Relaxed structures: P4/nmm PrSF(001) on P4/nmm NdSF(001)

1 cell of PrSF(001) on 1 of NdSF(001), with [010] along [100]; the film is strained by −1.0% and −1.0% in the plane and +1.2% along its normal. The learned potential PET-MAD placed the film on the substrate, for up to three pairs of terminations. DFT then relaxed up to 6 Å on each side of the interface, with the rest of the substrate held and the rest of the film rigid, and the same atoms of each slab alone.

The interface (12 F, 6 Nd, 6 Pr and 12 S atoms), relaxed in r2SCAN+rVV10:
36
Lattice="3.932 0 0 0 3.932 0 0 0 53.76" pbc="T T F"
S 1.971 3.931 6.602
Nd 0.006 1.96 7.556
F 1.969 1.962 9.213
F 0.007 3.928 9.215
Nd 1.966 3.93 10.854
S 0 1.966 11.752
S 1.966 0 13.804
Nd 0 1.966 14.655
F 0 0 16.227
F 1.966 1.966 16.227
Nd 1.966 0 17.799
S 0 1.966 18.65
S 1.966 0 20.702
Nd 0 1.966 21.567
F 3.931 0.001 23.148
F 1.967 1.966 23.148
Nd 1.966 0 24.731
S 0.001 1.967 25.587
S 1.967 0.001 27.659
Pr 0.002 1.967 28.537
F 0.003 0.002 30.141
F 1.968 1.968 30.141
Pr 1.97 0.002 31.743
S 0.004 1.969 32.613
S 1.97 0.002 34.687
Pr 0.004 1.968 35.557
F 0.004 0.003 37.157
F 1.97 1.968 37.155
Pr 1.97 0.002 38.755
S 0.004 1.969 39.625
S 1.97 0.002 41.699
Pr 0.003 1.966 42.589
F 0.005 0.001 44.232
F 1.973 1.966 44.23
Pr 1.968 0.002 45.889
S 0.002 1.972 46.84

The strained slab of P4/nmm PrSF(001) alone (6 F, 6 Pr and 6 S atoms), relaxed in r2SCAN+rVV10:
18
Lattice="3.932 0 0 0 3.932 0 0 0 33.6" pbc="T T F"
S 1.977 0.008 7.232
Pr 0.011 1.974 8.185
F 0.012 0.008 9.789
F 1.978 1.976 9.789
Pr 1.978 0.01 11.385
S 0.012 1.977 12.257
S 1.978 0.01 14.331
Pr 0.012 1.977 15.201
F 0.012 0.011 16.802
F 1.978 1.976 16.799
Pr 1.978 0.011 18.399
S 0.012 1.977 19.269
S 1.978 0.01 21.343
Pr 0.01 1.974 22.233
F 0.013 0.009 23.876
F 1.981 1.975 23.874
Pr 1.976 0.01 25.533
S 0.01 1.981 26.484
